Relaxed structures from a DFT study of Bi on As's site at the coherent twin boundary on (111) in InAs (F-43m)

They can include metastable forms and reference structures, such as a clean host or a free molecule. Learned potentials proposed many of the starting structures, and made any amorphous part.

A guest at one site (As119BiIn120), relaxed in r2SCAN:
240
Lattice="12.9594 -7.4821 0 0 14.9643 0 0 0 35.287" pbc="T T T"
As 6.476 -3.739 2.632
As 10.781 -3.73 2.607
As 0 0 2.621
As 4.32 0 2.621
As 8.636 0.003 2.632
As 2.16 3.742 2.621
As 10.804 3.744 2.632
As 6.498 3.752 2.607
As 0 7.478 2.632
As 4.32 7.478 2.632
As 8.644 7.485 2.632
As 2.16 11.202 2.607
In 8.636 -4.985 3.51
In 12.939 -4.976 3.47
In 6.476 -1.244 3.515
In 10.795 -1.245 3.51
In 4.341 2.507 3.471
In 8.644 2.497 3.51
In 2.16 6.231 3.515
In 6.484 6.237 3.51
In 10.804 6.238 3.515
In 0.001 9.972 3.51
In 4.319 9.972 3.51
In 2.16 13.694 3.47
As 12.931 -4.972 6.105
As 4.348 2.51 6.106
As 2.16 13.685 6.106
As 8.638 -4.984 6.155
As 6.476 -1.244 6.162
As 10.795 -1.248 6.155
As 8.642 2.498 6.155
As 2.161 6.23 6.162
As 6.485 6.234 6.155
As 10.805 6.238 6.162
As 0.003 9.972 6.155
As 4.317 9.972 6.155
In 2.16 1.247 6.853
In 10.799 -6.23 7.043
In 8.636 -2.492 7.048
In 12.955 -2.496 7.043
In 10.8 1.247 7.038
In 6.482 1.252 7.043
In 4.326 4.987 7.043
In 8.645 4.991 7.048
In 2.161 8.724 7.048
In 6.48 8.729 7.038
In 0.005 12.466 7.043
In 4.317 12.467 7.043
As 8.629 -2.489 9.702
As 12.93 -2.452 9.701
Bi 2.161 1.245 9.699
As 10.801 1.245 9.692
As 6.534 1.25 9.701
As 12.937 4.939 9.701
As 4.35 5.031 9.701
As 8.651 4.993 9.702
As 2.161 8.716 9.702
As 6.481 8.728 9.692
As 10.748 8.733 9.701
As 4.343 12.422 9.7
In 6.472 -1.243 10.588
In 10.773 -1.228 10.588
In 8.673 2.505 10.588
In 12.955 2.458 10.589
In 2.16 6.225 10.588
In 10.807 6.239 10.588
In 6.507 6.255 10.589
In 4.326 9.941 10.588
In 8.608 9.987 10.589
In 12.81 -4.903 10.652
In 4.471 2.58 10.651
In 2.159 13.54 10.652
As 8.636 -4.984 13.235
As 6.482 -1.249 13.231
As 10.794 -1.247 13.234
As 8.645 2.499 13.234
As 2.161 6.235 13.232
As 6.488 6.235 13.235
As 10.799 6.233 13.231
As 0.003 9.968 13.235
As 4.318 9.969 13.235
As 12.932 -4.973 13.282
As 4.349 2.509 13.281
As 2.161 13.684 13.282
In 4.326 -0.004 14.114
In 8.639 0.005 14.115
In 12.956 -0.006 14.115
In 2.16 3.746 14.115
In 10.806 3.738 14.115
In 4.325 7.477 14.115
In 8.642 7.487 14.115
In 12.955 7.478 14.115
In 6.474 11.22 14.115
In 10.776 -3.729 14.152
In 6.504 3.753 14.152
In 2.16 11.195 14.152
As 6.477 -3.741 16.761
As 10.788 -3.735 16.789
As 0 -0.001 16.762
As 4.321 -0.001 16.761
As 8.638 0.001 16.761
As 2.161 3.741 16.761
As 6.492 3.747 16.789
As 10.803 3.741 16.761
As 0 7.478 16.761
As 4.321 7.478 16.761
As 8.643 7.484 16.761
As 2.161 11.209 16.789
In 10.8 -6.237 17.646
In 4.32 -2.494 17.646
In 2.16 1.246 17.641
In 6.479 1.245 17.646
In 10.8 1.246 17.64
In 0.001 4.987 17.646
In 4.32 4.987 17.646
In 6.48 8.728 17.64
In 0 12.47 17.646
In 8.628 -2.488 17.654
In 8.652 4.994 17.654
In 2.16 8.714 17.654
As 10.8 -6.236 20.29
As 4.32 -2.494 20.29
As 8.635 -2.492 20.295
As 2.16 1.246 20.286
As 6.48 1.246 20.29
As 10.8 1.247 20.285
As 0.001 4.988 20.29
As 4.319 4.988 20.29
As 8.645 4.99 20.295
As 2.16 8.723 20.295
As 6.48 8.729 20.285
As 0 12.47 20.29
In 8.639 -4.989 21.166
In 2.16 -1.247 21.166
In 6.476 -1.246 21.174
In 10.799 -1.247 21.166
In 0 2.493 21.166
In 4.319 2.493 21.166
In 8.64 2.493 21.166
In 2.16 6.231 21.174
In 6.48 6.235 21.166
In 10.802 6.236 21.174
In -0.001 9.975 21.166
In 4.32 9.975 21.166
As 8.639 -4.988 23.809
As 2.159 -1.247 23.809
As 6.478 -1.246 23.815
As 10.799 -1.247 23.809
As -0.001 2.494 23.809
As 4.319 2.494 23.809
As 8.639 2.494 23.809
As 2.159 6.234 23.815
As 6.479 6.235 23.809
As 10.8 6.236 23.815
As -0.001 9.976 23.809
As 4.319 9.976 23.809
In 10.798 -3.741 24.694
In 0.001 0.001 24.695
In 4.317 0.001 24.695
In 8.639 0 24.694
In 12.958 0 24.694
In 2.159 3.739 24.695
In 6.479 3.741 24.694
In 10.799 3.74 24.694
In 4.32 7.482 24.694
In 8.638 7.483 24.694
In 2.159 11.223 24.694
In 6.479 11.222 24.694
As 6.479 -3.741 27.346
As 10.799 -3.74 27.346
As 0.001 0.001 27.346
As 4.318 0.001 27.346
As 8.639 0.001 27.346
As 2.159 3.74 27.347
As 6.48 3.742 27.346
As 10.799 3.741 27.346
As -0.001 7.483 27.346
As 4.32 7.483 27.346
As 8.639 7.483 27.346
As 2.159 11.223 27.347
In 8.639 -4.987 28.225
In 2.16 -1.247 28.225
In 6.479 -1.246 28.221
In 10.799 -1.246 28.225
In -0.001 2.495 28.225
In 4.32 2.495 28.225
In 8.64 2.495 28.225
In 2.16 6.235 28.221
In 6.48 6.236 28.225
In 10.8 6.236 28.221
In 0 9.977 28.225
In 4.32 9.976 28.225
As 8.638 -4.987 30.868
As 2.159 -1.247 30.868
As 6.477 -1.245 30.863
As 10.798 -1.246 30.868
As -0.001 2.495 30.868
As 4.319 2.495 30.868
As 8.64 2.495 30.868
As 2.159 6.233 30.863
As 6.48 6.236 30.868
As 10.801 6.237 30.863
As -0.001 9.975 30.868
As 4.319 9.975 30.868
In 10.798 -6.234 31.744
In 4.32 -2.494 31.744
In 8.635 -2.491 31.742
In 2.16 1.248 31.746
In 6.48 1.248 31.744
In 10.799 1.248 31.75
In -0.001 4.99 31.744
In 4.32 4.99 31.744
In 8.643 4.991 31.742
In 2.16 8.725 31.742
In 6.479 8.73 31.75
In -0.001 12.47 31.744
As 10.798 -6.233 34.387
As 4.319 -2.495 34.387
As 8.63 -2.488 34.385
As 12.957 -2.493 34.387
As 2.159 1.248 34.39
As 6.48 1.249 34.387
As 10.799 1.248 34.395
As 4.321 4.989 34.387
As 8.648 4.994 34.385
As 2.159 8.72 34.385
As 6.479 8.73 34.395
As 0 12.469 34.387
In 12.958 -7.482 35.265
In 6.477 -3.74 35.274
In 10.791 -3.735 35.254
In 4.321 0 35.265
In 8.638 0.003 35.274
In 2.16 3.744 35.265
In 6.488 3.747 35.254
In 10.802 3.742 35.274
In -0.001 7.48 35.274
In 4.32 7.481 35.274
In 8.641 7.485 35.274
In 2.16 11.214 35.254

A guest at one site (As119BiIn120), relaxed in r2SCAN:
240
Lattice="12.9594 -7.4821 0 0 14.9643 0 0 0 35.287" pbc="T T T"
As 6.478 -3.739 2.63
As 10.801 -3.739 2.629
As 4.319 -0.035 2.585
As 8.644 -0.001 2.632
As 10.798 3.743 2.63
As 2.128 3.76 2.583
As 6.51 3.76 2.585
As 0 7.481 2.629
As 4.321 7.489 2.632
As 8.64 7.481 2.63
As 12.955 7.48 2.632
As 2.161 11.224 2.629
In 4.319 2.496 3.316
In 8.64 -4.987 3.504
In 12.958 -4.992 3.514
In 6.485 -1.244 3.512
In 10.803 -1.248 3.52
In 8.64 2.491 3.515
In 2.165 6.24 3.512
In 6.476 6.24 3.514
In 10.796 6.234 3.521
In 0 9.977 3.504
In 4.32 9.982 3.52
In 2.155 13.718 3.513
As 8.641 -4.984 6.148
As 0.001 9.978 6.148
As 12.907 -4.985 6.161
As 6.506 -1.29 6.16
As 10.81 -1.25 6.166
Bi 4.32 2.499 6.151
As 8.693 2.496 6.162
As 10.791 6.232 6.167
As 2.133 6.284 6.16
As 6.508 6.285 6.162
As 4.321 9.99 6.166
As 2.134 13.673 6.161
In 4.32 -2.483 7.063
In 8.664 -2.513 7.052
In 2.011 1.162 7.11
In 6.631 1.163 7.111
In 10.834 1.241 7.053
In 0.007 4.987 7.063
In 8.635 4.987 7.063
In 12.936 4.966 7.053
In 4.321 5.168 7.11
In 10.768 8.724 7.053
In 2.154 8.764 7.053
In 6.49 8.766 7.052
As 4.321 -2.484 9.717
As 8.646 -2.495 9.708
As 2.133 1.234 9.75
As 10.807 1.246 9.708
As 0.008 4.988 9.717
As 4.322 5.025 9.749
As 8.635 4.989 9.717
As 12.955 4.987 9.708
As 2.161 8.739 9.708
As 6.482 8.74 9.708
As 10.795 8.729 9.708
As 6.51 1.234 9.75
In 8.641 -4.985 10.595
In 12.942 -4.984 10.612
In 6.489 -1.26 10.612
In 10.804 -1.247 10.59
In 4.321 2.497 10.552
In 8.659 2.498 10.612
In 10.797 6.236 10.591
In 2.152 6.253 10.613
In 6.49 6.254 10.613
In 0.001 9.979 10.595
In 4.321 9.983 10.59
In 2.152 13.704 10.612
As 8.641 -4.985 13.239
As 10.801 -1.245 13.235
As 4.322 2.497 13.208
As 10.802 6.238 13.236
As 0.001 9.979 13.239
As 4.321 9.978 13.235
As 12.954 -4.983 13.251
As 6.482 -1.252 13.251
As 8.648 2.499 13.251
As 2.156 6.243 13.251
As 6.487 6.243 13.252
As 2.16 13.713 13.251
In 10.796 -3.735 14.124
In -0.001 0.001 14.12
In 4.321 0.008 14.11
In 8.643 0.001 14.119
In 12.954 0.005 14.124
In 2.166 3.741 14.11
In 6.477 3.741 14.11
In 10.806 3.748 14.125
In 4.321 7.487 14.119
In 8.648 7.488 14.125
In 2.162 11.219 14.124
In 6.48 11.219 14.124
As 6.48 -3.742 16.767
As 10.798 -3.739 16.767
As 0.001 0.001 16.764
As 4.321 0.003 16.756
As 8.641 0.001 16.763
As 2.163 3.741 16.756
As 6.479 3.741 16.756
As 10.802 3.743 16.767
As -0.001 7.484 16.767
As 4.32 7.484 16.763
As 8.642 7.485 16.767
As 2.16 11.222 16.766
In 10.801 -6.234 17.645
In 4.32 -2.491 17.638
In 8.639 -2.492 17.644
In 2.161 1.248 17.639
In 6.479 1.248 17.639
In 10.798 1.248 17.645
In 0.002 4.988 17.638
In 4.32 4.988 17.639
In 8.638 4.988 17.638
In 2.16 8.729 17.644
In 6.48 8.729 17.645
In 0.001 12.472 17.645
As 10.8 -6.236 20.288
As 4.319 -2.493 20.282
As 8.639 -2.495 20.287
As 2.16 1.246 20.283
As 6.479 1.247 20.283
As 10.799 1.246 20.287
As 0.001 4.987 20.282
As 4.32 4.987 20.283
As 8.638 4.987 20.283
As 2.159 8.728 20.287
As 6.479 8.728 20.287
As 0 12.47 20.288
In 8.639 -4.989 21.164
In 2.16 -1.247 21.163
In 6.478 -1.247 21.163
In 10.8 -1.249 21.163
In 0 2.494 21.163
In 4.319 2.493 21.162
In 8.638 2.493 21.163
In 2.159 6.233 21.163
In 6.479 6.233 21.163
In 10.797 6.233 21.163
In -0.001 9.975 21.164
In 4.319 9.977 21.163
As 6.478 -1.25 23.805
As 10.799 -1.249 23.805
As -0.001 2.493 23.805
As 4.319 2.492 23.805
As 8.638 2.493 23.805
As 2.158 6.232 23.805
As 6.479 6.232 23.805
As 10.798 6.233 23.806
As -0.001 9.974 23.806
As 4.319 9.975 23.805
As 8.639 9.974 23.807
As 2.16 13.715 23.805
In 10.798 -3.743 24.69
In 4.318 -0.002 24.69
In 8.637 -0.002 24.686
In 12.958 -0.002 24.69
In 2.159 3.738 24.69
In 6.478 3.738 24.691
In 10.798 3.739 24.69
In 4.318 7.479 24.686
In 8.638 7.48 24.69
In 2.158 11.221 24.69
In 6.479 11.221 24.69
In -0.001 14.962 24.686
As 10.798 -3.743 27.343
As 0.001 -0.002 27.338
As 4.319 -0.003 27.343
As 8.637 -0.001 27.338
As 12.958 -0.002 27.343
As 2.16 3.738 27.342
As 6.479 3.738 27.343
As 10.8 3.739 27.343
As 4.319 7.477 27.338
As 8.64 7.48 27.343
As 2.159 11.219 27.343
As 6.479 11.22 27.343
In 6.48 -1.25 28.219
In 10.796 -1.248 28.216
In -0.001 2.491 28.219
In 4.32 2.491 28.222
In 8.639 2.491 28.219
In 2.159 6.233 28.218
In 6.48 6.233 28.219
In 10.803 6.234 28.217
In 0 9.974 28.223
In 4.32 9.969 28.216
In 8.639 9.974 28.223
In 2.159 13.714 28.219
As 6.479 -1.251 30.862
As 10.791 -1.245 30.858
As -0.001 2.492 30.861
As 4.319 2.491 30.865
As 8.639 2.492 30.862
As 2.158 6.233 30.861
As 6.48 6.233 30.862
As 10.807 6.237 30.858
As -0.001 9.973 30.867
As 4.319 9.964 30.858
As 8.639 9.974 30.867
As 2.159 13.713 30.861
In 10.8 -6.236 31.746
In 8.638 -2.496 31.746
In 12.951 -2.492 31.727
In 2.158 1.244 31.741
In 6.481 1.244 31.741
In 10.798 1.247 31.746
In 4.319 4.988 31.741
In 8.648 4.991 31.728
In 2.159 8.725 31.745
In 6.481 8.725 31.746
In 0.002 12.468 31.746
In 4.319 12.458 31.727
As 10.802 -6.234 34.391
As 8.636 -2.494 34.391
As 12.941 -2.485 34.367
As 2.159 1.245 34.384
As 6.479 1.246 34.385
As 10.797 1.248 34.391
As 4.32 4.987 34.384
As 8.657 4.997 34.368
As 2.159 8.725 34.391
As 6.481 8.725 34.391
As 4.32 12.448 34.367
As 0.003 12.469 34.392
In 4.32 -0.026 35.235
In 2.139 3.752 35.233
In 6.501 3.752 35.235
In 10.797 -3.739 35.27
In 0.002 0 35.272
In 8.638 0 35.272
In 12.956 0 35.27
In 10.802 3.742 35.271
In 4.32 7.479 35.271
In 8.643 7.482 35.271
In 2.161 11.219 35.27
In 6.479 11.219 35.271

A guest at one site (As119BiIn120), relaxed in r2SCAN:
240
Lattice="12.9594 -7.4821 0 0 14.9643 0 0 0 35.287" pbc="T T T"
As 10.795 -3.738 2.626
As 0.001 0.001 2.629
As 4.32 0.002 2.629
As 8.639 0.001 2.629
As 12.954 0.003 2.626
As 2.161 3.741 2.629
As 6.479 3.741 2.629
As 10.804 3.744 2.626
As 4.32 7.481 2.629
As 8.645 7.485 2.626
As 2.16 11.218 2.626
As 6.479 11.218 2.626
In 8.64 -4.988 3.512
In 12.955 -4.984 3.499
In 6.479 -1.253 3.499
In 10.798 -1.246 3.51
In 4.32 2.494 3.517
In 8.645 2.498 3.499
In 2.155 6.238 3.499
In 6.486 6.238 3.499
In 10.802 6.237 3.51
In 0 9.977 3.512
In 4.32 9.975 3.51
In 2.161 13.712 3.499
As 12.949 -4.982 6.14
As 6.481 -1.259 6.14
As 8.651 2.5 6.14
As 2.15 6.242 6.14
As 6.491 6.242 6.14
As 2.16 13.705 6.14
As 8.64 -4.988 6.156
As 10.799 -1.246 6.155
As 4.321 2.494 6.16
As 10.801 6.236 6.154
As 0.001 9.976 6.156
As 4.32 9.975 6.155
In 10.799 -6.235 7.042
In 4.321 -2.494 7.039
In 8.641 -2.494 7.042
In 2.142 1.237 7.005
In 6.5 1.236 7.005
In 10.802 1.247 7.042
In 0 4.989 7.038
In 4.321 5.011 7.005
In 8.641 4.989 7.039
In 2.161 8.731 7.042
In 6.481 8.731 7.042
In 0 12.47 7.042
As 10.801 -6.234 9.696
As 8.639 -2.494 9.696
As 12.956 -2.492 9.694
As 2.129 1.229 9.651
As 6.511 1.229 9.652
As 10.799 1.248 9.696
As 4.32 5.023 9.651
As 8.644 4.99 9.694
As 2.16 8.728 9.696
As 6.48 8.728 9.696
As 0.002 12.47 9.696
As 4.32 12.465 9.694
In 4.319 2.494 10.388
In 8.64 -4.988 10.573
In 6.475 -1.251 10.579
In 10.796 -1.245 10.581
In -0.001 2.5 10.578
In 8.64 2.5 10.578
In 2.155 6.232 10.579
In 6.485 6.232 10.578
In 10.804 6.237 10.581
In 0 9.976 10.573
In 4.32 9.971 10.581
In 2.165 13.713 10.579
As 8.641 -4.988 13.218
As 12.908 -4.988 13.226
As 6.506 -1.293 13.226
As 10.793 -1.243 13.226
Bi 4.322 2.494 13.224
As 8.693 2.494 13.226
As 10.809 6.239 13.226
As 2.135 6.278 13.226
As 6.508 6.28 13.226
As 0.002 9.976 13.218
As 4.321 9.966 13.226
As 2.136 13.671 13.226
In 10.769 -3.73 14.114
In 0.006 0.002 14.116
In 8.636 0.002 14.116
In 12.936 0.02 14.113
In 10.832 3.751 14.113
In 4.321 7.476 14.116
In 8.666 7.503 14.113
In 2.155 11.19 14.113
In 6.486 11.19 14.113
In 4.321 -0.174 14.175
In 2.01 3.826 14.175
In 6.633 3.828 14.176
As 10.796 -3.736 16.761
As 4.321 -0.033 16.806
As 8.643 -0.002 16.76
As 12.954 0 16.76
As 10.805 3.746 16.76
As 2.133 3.757 16.806
As 6.509 3.757 16.807
As 4.321 7.484 16.76
As 8.647 7.482 16.76
As 2.164 11.216 16.76
As 6.478 11.216 16.76
As -0.001 14.963 16.76
In 10.801 -6.23 17.642
In 8.634 -2.497 17.642
In 2.156 1.244 17.641
In 6.485 1.243 17.64
In 10.8 1.252 17.642
In 4.32 4.993 17.64
In 2.156 8.724 17.642
In 6.485 8.724 17.642
In 0.007 12.467 17.642
In 12.937 -2.482 17.678
In 8.664 5.001 17.678
In 4.32 12.443 17.678
As 10.802 -6.234 20.287
As 8.637 -2.494 20.287
As 12.948 -2.488 20.315
As 2.16 1.246 20.288
As 6.481 1.246 20.287
As 10.798 1.249 20.287
As 4.32 4.988 20.287
As 8.652 4.994 20.315
As 2.159 8.725 20.287
As 6.481 8.725 20.287
As 0.004 12.47 20.287
As 4.32 12.456 20.315
In 8.64 -4.989 21.167
In 2.16 -1.247 21.172
In 6.48 -1.247 21.172
In 10.788 -1.241 21.18
In 0.001 2.493 21.172
In 4.32 2.493 21.167
In 8.639 2.493 21.171
In 2.161 6.234 21.172
In 6.479 6.234 21.171
In 10.812 6.241 21.18
In 0 9.975 21.167
In 4.32 9.961 21.18
As 8.64 -4.989 23.81
As 2.159 -1.247 23.814
As 6.48 -1.247 23.814
As 10.795 -1.245 23.82
As 0 2.493 23.814
As 4.32 2.493 23.81
As 8.639 2.493 23.814
As 2.161 6.234 23.814
As 6.479 6.234 23.814
As 10.804 6.237 23.82
As 0 9.975 23.81
As 4.32 9.97 23.82
In 6.48 -3.742 24.697
In 10.799 -3.742 24.697
In 0.003 0.001 24.704
In 4.319 -0.001 24.696
In 8.636 0.001 24.704
In 2.16 3.74 24.696
In 6.479 3.74 24.696
In 10.799 3.74 24.697
In -0.001 7.481 24.697
In 4.319 7.477 24.704
In 8.639 7.481 24.697
In 2.159 11.222 24.697
As 6.48 -3.741 27.349
As 10.799 -3.742 27.349
As 4.32 0 27.349
As 2.16 3.74 27.349
As 6.479 3.74 27.349
As 10.799 3.74 27.349
As 0 7.482 27.349
As 8.639 7.482 27.349
As 2.16 11.223 27.35
As 0.001 0 27.355
As 8.638 0 27.355
As 4.32 7.481 27.355
In 8.64 -4.988 28.228
In 2.162 -1.248 28.229
In 6.478 -1.247 28.229
In 10.8 -1.247 28.228
In 0.001 2.495 28.229
In 4.32 2.494 28.228
In 8.639 2.495 28.229
In 2.159 6.234 28.229
In 6.481 6.234 28.229
In 10.799 6.235 28.228
In 0 9.976 28.228
In 4.32 9.977 28.228
As 8.639 -4.988 30.871
As 2.16 -1.247 30.871
As 6.478 -1.247 30.871
As 10.799 -1.247 30.871
As 0 2.495 30.871
As 4.319 2.494 30.871
As 8.639 2.495 30.871
As 2.159 6.234 30.871
As 6.48 6.234 30.871
As 10.799 6.235 30.871
As -0.001 9.976 30.871
As 4.319 9.976 30.871
In 10.8 -6.235 31.748
In 8.639 -2.494 31.748
In 2.16 1.247 31.749
In 6.479 1.247 31.749
In 10.799 1.247 31.748
In 4.32 4.988 31.749
In 2.16 8.729 31.748
In 6.479 8.729 31.748
In 0 12.47 31.748
In 4.32 -2.494 31.751
In 0 4.988 31.751
In 8.64 4.988 31.751
As 10.801 -6.234 34.391
As 4.319 -2.494 34.395
As 8.637 -2.493 34.391
As 2.159 1.247 34.393
As 6.479 1.247 34.393
As 10.798 1.248 34.391
As 0 4.988 34.395
As 4.319 4.988 34.393
As 8.639 4.988 34.395
As 2.159 8.727 34.391
As 6.48 8.727 34.391
As 0.001 12.471 34.391
In 10.797 -3.739 35.27
In 0 0 35.272
In 4.32 0.001 35.273
In 8.64 0 35.272
In 12.957 0.001 35.27
In 2.161 3.741 35.272
In 6.479 3.741 35.273
In 10.802 3.743 35.27
In 4.32 7.482 35.272
In 8.642 7.484 35.27
In 2.16 11.221 35.27
In 6.48 11.221 35.27

A guest at one site (As119BiIn120), relaxed in r2SCAN:
240
Lattice="12.9594 -7.4821 0 0 14.9643 0 0 0 35.287" pbc="T T T"
As 6.487 -3.746 2.637
As 10.772 -3.697 2.635
Bi -0.001 0 2.632
As 4.371 -0.001 2.636
As 8.639 -0.001 2.626
As 6.47 3.735 2.637
As 10.772 3.694 2.636
As 2.185 3.786 2.635
As -0.001 7.49 2.637
As 4.318 7.482 2.626
As 8.586 7.481 2.636
As 2.184 11.177 2.635
In 6.51 -1.258 3.522
In 10.792 -1.216 3.522
In 4.315 2.491 3.527
In 8.614 2.472 3.522
In 12.958 2.498 3.527
In 6.447 6.224 3.522
In 2.166 6.267 3.522
In 4.343 9.955 3.522
In 8.642 9.972 3.527
In -0.001 2.669 3.584
In 10.648 6.147 3.582
In 2.31 13.629 3.582
As 12.958 -4.957 6.213
As 6.482 -1.254 6.168
As 10.801 -1.242 6.168
As 4.321 2.494 6.17
As 8.631 2.492 6.169
As 12.958 2.49 6.17
As 2.156 6.24 6.168
As 6.474 6.228 6.168
As 10.77 6.217 6.212
As 4.325 9.974 6.169
As 8.635 9.977 6.17
As 2.186 13.699 6.212
In 8.645 -2.491 7.057
In 2.164 1.248 7.052
In 6.479 1.238 7.057
In 10.792 1.249 7.057
In -0.001 5.014 7.091
In 4.313 4.991 7.057
In 8.616 4.974 7.091
In 2.165 8.731 7.057
In 6.478 8.721 7.057
In 10.793 8.73 7.052
In -0.001 12.464 7.053
In 4.342 12.456 7.091
As 8.643 -2.496 9.711
As 2.158 1.245 9.708
As 6.476 1.242 9.711
As 10.797 1.25 9.711
As -0.001 4.999 9.737
As 4.314 4.986 9.711
As 8.628 4.981 9.737
As 2.16 8.732 9.711
As 6.481 8.725 9.711
As 10.799 8.728 9.708
As -0.001 12.47 9.708
As 4.329 12.463 9.737
In 12.958 -4.988 10.588
In 6.487 -1.248 10.6
In 10.794 -1.241 10.6
In 4.316 2.491 10.59
In 8.634 2.485 10.6
In 12.958 2.495 10.59
In 2.163 6.242 10.6
In 6.469 6.234 10.6
In 10.797 6.233 10.588
In 4.323 9.967 10.6
In 8.64 9.973 10.59
In 2.16 13.715 10.588
As 8.64 -4.989 13.233
As 2.16 -1.247 13.232
As 6.483 -1.246 13.241
As 10.797 -1.245 13.241
As 0 2.493 13.232
As 4.32 2.493 13.233
As 8.639 2.491 13.241
As 2.162 6.237 13.241
As 6.477 6.236 13.241
As 10.8 6.235 13.232
As 0 9.976 13.233
As 4.321 9.973 13.241
In 6.481 -3.742 14.115
In 10.8 -3.742 14.113
In 0 0 14.112
In 4.319 -0.001 14.113
In 8.64 0 14.125
In 2.159 3.74 14.112
In 6.478 3.74 14.115
In 10.8 3.741 14.113
In 0 7.483 14.115
In 4.32 7.482 14.125
In 8.64 7.482 14.113
In 2.16 11.223 14.113
As 6.481 -3.741 16.758
As 10.801 -3.741 16.757
As 0.001 0.001 16.757
As 4.321 0.001 16.757
As 8.641 0.001 16.766
As 2.161 3.741 16.757
As 6.481 3.741 16.758
As 10.801 3.742 16.757
As 0.001 7.483 16.758
As 4.321 7.483 16.766
As 8.641 7.483 16.757
As 2.161 11.224 16.757
In 10.801 -6.235 17.636
In 4.321 -2.494 17.636
In 8.641 -2.495 17.638
In 2.161 1.247 17.636
In 6.479 1.248 17.638
In 10.802 1.249 17.638
In 0.001 4.989 17.636
In 4.32 4.987 17.638
In 8.641 4.989 17.636
In 2.16 8.731 17.638
In 6.483 8.73 17.638
In 0.001 12.471 17.636
As 10.802 -6.234 20.28
As 4.322 -2.493 20.28
As 8.642 -2.494 20.281
As 2.162 1.248 20.28
As 6.481 1.249 20.281
As 10.803 1.249 20.281
As 0.002 4.989 20.28
As 4.322 4.988 20.281
As 8.642 4.989 20.28
As 2.161 8.731 20.281
As 6.483 8.731 20.281
As 0.002 12.472 20.28
In 8.642 -4.987 21.161
In 2.162 -1.246 21.158
In 6.482 -1.245 21.157
In 10.801 -1.246 21.157
In 0.002 2.495 21.159
In 4.321 2.495 21.161
In 8.642 2.495 21.157
In 2.162 6.236 21.157
In 6.481 6.237 21.157
In 10.801 6.236 21.159
In 0.002 9.978 21.161
In 4.321 9.977 21.157
As 8.641 -4.986 23.803
As 2.162 -1.245 23.801
As 6.482 -1.244 23.799
As 10.8 -1.246 23.799
As 0.002 2.495 23.801
As 4.323 2.496 23.803
As 8.643 2.494 23.799
As 2.163 6.237 23.799
As 6.481 6.238 23.799
As 10.802 6.237 23.801
As 0.002 9.977 23.803
As 4.321 9.977 23.799
In 6.478 -3.738 24.682
In 10.801 -3.739 24.685
In 0.002 0.001 24.687
In 4.322 0.001 24.685
In 8.641 0.001 24.687
In 2.161 3.743 24.685
In 6.484 3.744 24.682
In 10.8 3.742 24.685
In 0.002 7.48 24.682
In 4.322 7.484 24.687
In 8.641 7.483 24.685
In 2.162 11.224 24.685
As 6.473 -3.735 27.333
As 10.8 -3.739 27.337
As 0.002 0.001 27.34
As 4.322 0.002 27.337
As 8.641 0.001 27.341
As 2.163 3.743 27.337
As 6.49 3.747 27.333
As 10.802 3.741 27.337
As 0.002 7.474 27.333
As 4.322 7.484 27.341
As 8.641 7.484 27.337
As 2.161 11.224 27.337
In 8.634 -4.982 28.202
In 2.163 -1.246 28.216
In 6.481 -1.244 28.22
In 10.801 -1.247 28.22
In 0.002 2.497 28.216
In 4.33 2.5 28.202
In 8.644 2.496 28.22
In 2.163 6.235 28.22
In 6.483 6.238 28.22
In 10.8 6.236 28.215
In 0.002 9.969 28.203
In 4.32 9.978 28.22
As 8.622 -4.977 30.842
As 4.338 2.505 30.842
As 0.001 9.956 30.842
As 2.16 -1.246 30.858
As 6.479 -1.244 30.865
As 10.799 -1.249 30.864
As 0.001 2.494 30.858
As 8.643 2.495 30.865
As 2.162 6.233 30.864
As 6.482 6.238 30.865
As 10.8 6.236 30.858
As 4.317 9.977 30.865
In 10.779 -6.222 31.709
In 4.319 -2.492 31.743
In 8.638 -2.492 31.745
In 6.483 1.25 31.745
In 10.801 1.245 31.744
In 2.182 1.26 31.709
In 0.001 4.987 31.743
In 4.324 4.99 31.745
In 8.643 4.99 31.743
In 2.16 8.727 31.744
In 6.478 8.732 31.744
In 0.001 12.447 31.709
As 10.769 -6.218 34.346
As 2.19 1.264 34.346
As -0.001 12.435 34.346
As 4.323 -2.496 34.39
As 8.639 -2.495 34.39
As 6.478 1.247 34.39
As 10.8 1.247 34.39
As 0 4.992 34.39
As 4.319 4.987 34.39
As 8.636 4.986 34.391
As 2.158 8.73 34.39
As 6.48 8.729 34.39
In 0 0.001 35.083
In 6.482 -3.743 35.278
In 10.804 -3.737 35.273
In 4.321 -0.006 35.274
In 8.639 0 35.267
In 2.155 3.745 35.273
In 6.477 3.739 35.278
In 10.794 3.742 35.274
In 0 7.486 35.278
In 4.319 7.482 35.267
In 8.638 7.477 35.274
In 2.165 11.225 35.273
